Relaxed structures: Zn0.375Cd0.625Se/Zn0.5Mg0.5Se on InP(001)

Each layer is strained to the substrate's lattice, and an alloy is one quasirandom cell.

A superlattice of the two layers (Cd15Mg12Se48Zn21), relaxed in r2SCAN:
96
Lattice="8.3226 0 0 0 8.3226 0 0 0 35.0214" pbc="T T T"
Zn 0.02 0.073 0.807
Cd 4.158 0.054 0.836
Cd 0.012 4.117 0.814
Cd 4.152 4.1 0.803
Se 1.962 0.135 2.299
Se 6.374 0.125 2.277
Se 2.085 4.04 2.43
Se 6.239 4.044 2.41
Zn 2.042 2.048 3.843
Zn 6.281 2.045 3.827
Cd 2.035 6.288 3.793
Cd 6.29 6.286 3.788
Se 4.165 1.951 5.139
Se 8.318 2.075 5.266
Se 4.164 6.342 5.317
Se 8.322 6.232 5.443
Zn 4.163 0.03 6.679
Zn 8.321 0.031 6.685
Cd 4.162 4.096 6.698
Zn 8.32 4.113 6.704
Se 2.081 0.013 8.021
Se 6.242 0.013 8.023
Se 1.96 4.156 8.16
Se 6.36 4.156 8.162
Cd 2.03 2.033 9.703
Cd 6.29 2.033 9.703
Cd 2.032 6.297 9.712
Cd 6.288 6.297 9.712
Se 4.161 2.082 11.224
Se 4.161 6.237 11.274
Se 8.321 1.953 11.368
Se 8.32 6.373 11.417
Cd 8.319 4.138 12.837
Cd 4.162 0.026 12.854
Zn 8.319 0.032 12.88
Cd 4.164 4.131 12.862
Se 1.977 0.102 14.336
Se 6.343 0.105 14.345
Se 2.069 4.062 14.454
Se 6.253 4.057 14.465
Zn 2.052 2.046 15.847
Zn 6.271 2.045 15.867
Cd 2.046 6.283 15.868
Cd 6.275 6.282 15.873
Se 4.151 2.056 17.182
Se 0.012 2.015 17.268
Se 4.159 6.246 17.431
Se 0.001 6.297 17.518
Zn 0.019 0.065 18.792
Mg 4.154 0.063 18.786
Mg 0.009 4.091 18.803
Mg 4.148 4.089 18.767
Se 2.019 0.024 20.229
Se 6.309 0.079 20.181
Se 6.231 4.084 20.245
Se 2.086 4.14 20.289
Zn 2.056 2.058 21.628
Zn 6.267 2.056 21.626
Zn 2.054 6.265 21.6
Mg 6.265 6.263 21.603
Se 4.159 2.019 22.934
Se 0.002 2.083 23.004
Se 0.067 6.239 23.049
Se 4.094 6.305 22.976
Zn 0.025 0.02 24.367
Zn 4.135 0.022 24.351
Zn 0.026 4.141 24.384
Mg 4.135 4.145 24.364
Se 2.083 0.061 25.746
Se 6.298 4.163 25.744
Se 6.237 8.32 25.675
Se 2.02 4.1 25.817
Zn 2.058 2.054 27.191
Mg 6.259 2.056 27.185
Mg 2.058 6.263 27.201
Mg 6.26 6.264 27.193
Se 0.062 2.018 28.64
Se 4.098 2.09 28.583
Se 4.16 6.23 28.646
Se 8.321 6.303 28.704
Zn 0.028 0.022 30.084
Mg 4.137 0.018 30.074
Mg 0.026 4.145 30.091
Mg 4.132 4.143 30.12
Se 6.301 0.049 31.456
Se 6.26 4.114 31.546
Se 2.022 8.308 31.537
Se 2.057 4.179 31.63
Zn 6.278 2.049 32.881
Zn 2.046 2.051 32.902
Mg 6.285 6.272 32.939
Zn 2.044 6.275 32.969
Se 4.167 2.063 34.161
Se 8.319 1.984 34.28
Se 4.113 6.251 34.3
Se 0.056 6.362 34.428
